Relaxed structures: Zr2PS2

In Zr2PS2, a fraction x of the S atoms was replaced by Se. Every composition used one cell of 10 atoms with 4 of these sites, and the atoms and the lattice relaxed.

Zr2PS2 (C2/m), relaxed in r2SCAN+D3(BJ) (our DFT code):
{"group": "C2/m", "cell": {"a": 6.36, "b": 3.674, "c": 9.155, "beta": 103.38}, "sites": [["P", "2a", 0, 0, 0], ["S", "4i", 0.2209, 0, 0.6628], ["Zr", "4i", 0.108, 0.5, 0.8243]]}

Zr2PS2 (C2/m), relaxed in rVV10 (our DFT code):
{"group": "C2/m", "cell": {"a": 6.428, "b": 3.714, "c": 9.184, "beta": 103.48}, "sites": [["P", "2a", 0, 0, 0], ["S", "4i", 0.22, 0, 0.6602], ["Zr", "4i", 0.1077, 0.5, 0.8232]]}

Zr2PS2 (C2/m), relaxed in optPBE-vdW (VASP):
{"group": "C2/m", "cell": {"a": 6.41, "b": 3.704, "c": 9.334, "beta": 103.21}, "sites": [["P", "2a", 0, 0, 0], ["S", "4i", 0.2222, 0, 0.6666], ["Zr", "4i", 0.1089, 0.5, 0.8267]]}

Zr2PS2 (C2/m), relaxed in HSE06+D3(BJ) (our DFT code):
{"group": "C2/m", "cell": {"a": 6.263, "b": 3.616, "c": 8.921, "beta": 103.56}, "sites": [["P", "2a", 0, 0, 0], ["S", "4i", 0.2181, 0, 0.6545], ["Zr", "4i", 0.1067, 0.5, 0.8211]]}

Zr2PS2 (C2/m), relaxed in LDA (CP2K):
{"group": "C2/m", "cell": {"a": 6.246, "b": 3.609, "c": 8.916, "beta": 103.49}, "sites": [["P", "2a", 0, 0, 0], ["S", "4i", 0.2185, 0, 0.6556], ["Zr", "4i", 0.1073, 0.5, 0.8223]]}

Zr4P2SeS3 (Pm), relaxed in rVV10 (our DFT code):
{"group": "Pm", "cell": {"a": 6.452, "b": 3.728, "c": 9.288, "beta": 103.34}, "sites": [["P", "1a", 0.9987, 0, 0.9971], ["P", "1b", 0.5, 0.5, 0.9991], ["S", "1a", 0.2219, 0, 0.6631], ["S", "1b", 0.278, 0.5, 0.3332], ["S", "1b", 0.721, 0.5, 0.664], ["Se", "1a", 0.7835, 0, 0.3526], ["Zr", "1a", 0.3866, 0, 0.1719], ["Zr", "1a", 0.6076, 0, 0.8241], ["Zr", "1b", 0.1091, 0.5, 0.8245], ["Zr", "1b", 0.8936, 0.5, 0.1703]]}

Zr4P2SeS3 (Pm), relaxed in LDA (CP2K):
{"group": "Pm", "cell": {"a": 6.272, "b": 3.624, "c": 9.02, "beta": 103.34}, "sites": [["P", "1a", 0.9987, 0, 0.9973], ["P", "1b", 0.5, 0.5, 0.9991], ["S", "1a", 0.2204, 0, 0.6588], ["S", "1b", 0.2794, 0.5, 0.3376], ["S", "1b", 0.7197, 0.5, 0.6598], ["Se", "1a", 0.7847, 0, 0.3563], ["Zr", "1a", 0.387, 0, 0.1727], ["Zr", "1a", 0.6073, 0, 0.8234], ["Zr", "1b", 0.1088, 0.5, 0.8236], ["Zr", "1b", 0.894, 0.5, 0.1713]]}

Zr2PSeS (P2/m), relaxed in rVV10 (our DFT code):
{"group": "P2/m", "cell": {"a": 6.476, "b": 3.742, "c": 9.364, "beta": 102.68}, "sites": [["P", "1a", 0, 0, 0], ["P", "1e", 0.5, 0.5, 0], ["S", "2n", 0.2726, 0.5, 0.3297], ["Se", "2m", 0.2231, 0, 0.6498], ["Zr", "2m", 0.3845, 0, 0.171], ["Zr", "2n", 0.1096, 0.5, 0.8304]]}

Zr2PSeS (P2/m), relaxed in optPBE-vdW (VASP):
{"group": "P2/m", "cell": {"a": 6.458, "b": 3.733, "c": 9.514, "beta": 102.45}, "sites": [["P", "1a", 0, 0, 0], ["P", "1e", 0.5, 0.5, 0], ["S", "2n", 0.2707, 0.5, 0.3236], ["Se", "2m", 0.225, 0, 0.6565], ["Zr", "2m", 0.3836, 0, 0.1678], ["Zr", "2n", 0.1105, 0.5, 0.8335]]}

Zr2PSeS (P2/m), relaxed in HSE06+D3(BJ) (our DFT code):
{"group": "P2/m", "cell": {"a": 6.303, "b": 3.639, "c": 9.078, "beta": 102.9}, "sites": [["P", "1a", 0, 0, 0], ["P", "1e", 0.5, 0.5, 0], ["S", "2n", 0.276, 0.5, 0.3367], ["Se", "2m", 0.2203, 0, 0.6444], ["Zr", "2m", 0.3864, 0, 0.1738], ["Zr", "2n", 0.1081, 0.5, 0.8276]]}

Zr2PSeS (P2/m), relaxed in LDA (CP2K):
{"group": "P2/m", "cell": {"a": 6.296, "b": 3.639, "c": 9.101, "beta": 102.75}, "sites": [["P", "1a", 0, 0, 0], ["P", "1e", 0.5, 0.5, 0], ["S", "2n", 0.2744, 0.5, 0.3337], ["Se", "2m", 0.2213, 0, 0.6465], ["Zr", "2m", 0.385, 0, 0.1716], ["Zr", "2n", 0.109, 0.5, 0.8294]]}

Zr4P2Se3S (Pm), relaxed in rVV10 (our DFT code):
{"group": "Pm", "cell": {"a": 6.504, "b": 3.758, "c": 9.457, "beta": 103.17}, "sites": [["P", "1a", 0.0001, 0, 0.9994], ["P", "1b", 0.4988, 0.5, 0.9971], ["S", "1b", 0.724, 0.5, 0.6718], ["Se", "1a", 0.2186, 0, 0.653], ["Se", "1a", 0.7802, 0, 0.3447], ["Se", "1b", 0.2815, 0.5, 0.3434], ["Zr", "1a", 0.3886, 0, 0.1649], ["Zr", "1a", 0.6143, 0, 0.8294], ["Zr", "1b", 0.1065, 0.5, 0.8309], ["Zr", "1b", 0.8874, 0.5, 0.1655]]}

Zr4P2Se3S (Pm), relaxed in LDA (CP2K):
{"group": "Pm", "cell": {"a": 6.325, "b": 3.654, "c": 9.191, "beta": 103.17}, "sites": [["P", "1a", 0.0001, 0, 0.9993], ["P", "1b", 0.4988, 0.5, 0.9973], ["S", "1b", 0.7228, 0.5, 0.6682], ["Se", "1a", 0.2175, 0, 0.6498], ["Se", "1a", 0.7814, 0, 0.3478], ["Se", "1b", 0.2825, 0.5, 0.3467], ["Zr", "1a", 0.3889, 0, 0.1657], ["Zr", "1a", 0.614, 0, 0.8289], ["Zr", "1b", 0.1063, 0.5, 0.8301], ["Zr", "1b", 0.8878, 0.5, 0.1663]]}

Zr2PSe2 (C2/m), relaxed in r2SCAN+D3(BJ) (our DFT code):
{"group": "C2/m", "cell": {"a": 6.459, "b": 3.731, "c": 9.478, "beta": 103.1}, "sites": [["P", "2a", 0, 0, 0], ["Se", "4i", 0.2205, 0, 0.661], ["Zr", "4i", 0.1118, 0.5, 0.8351]]}

Zr2PSe2 (C2/m), relaxed in rVV10 (our DFT code):
{"group": "C2/m", "cell": {"a": 6.532, "b": 3.773, "c": 9.525, "beta": 103.16}, "sites": [["P", "2a", 0, 0, 0], ["Se", "4i", 0.2195, 0, 0.658], ["Zr", "4i", 0.1119, 0.5, 0.835]]}

Zr2PSe2 (C2/m), relaxed in optPBE-vdW (VASP):
{"group": "C2/m", "cell": {"a": 6.514, "b": 3.764, "c": 9.673, "beta": 102.91}, "sites": [["P", "2a", 0, 0, 0], ["Se", "4i", 0.2218, 0, 0.6645], ["Zr", "4i", 0.1128, 0.5, 0.8379]]}

Zr2PSe2 (C2/m), relaxed in HSE06+D3(BJ) (our DFT code):
{"group": "C2/m", "cell": {"a": 6.348, "b": 3.665, "c": 9.209, "beta": 103.27}, "sites": [["P", "2a", 0, 0, 0], ["Se", "4i", 0.2172, 0, 0.6514], ["Zr", "4i", 0.1106, 0.5, 0.8316]]}

Zr2PSe2 (C2/m), relaxed in LDA (CP2K):
{"group": "C2/m", "cell": {"a": 6.351, "b": 3.67, "c": 9.26, "beta": 103.16}, "sites": [["P", "2a", 0, 0, 0], ["Se", "4i", 0.2185, 0, 0.655], ["Zr", "4i", 0.1115, 0.5, 0.8343]]}
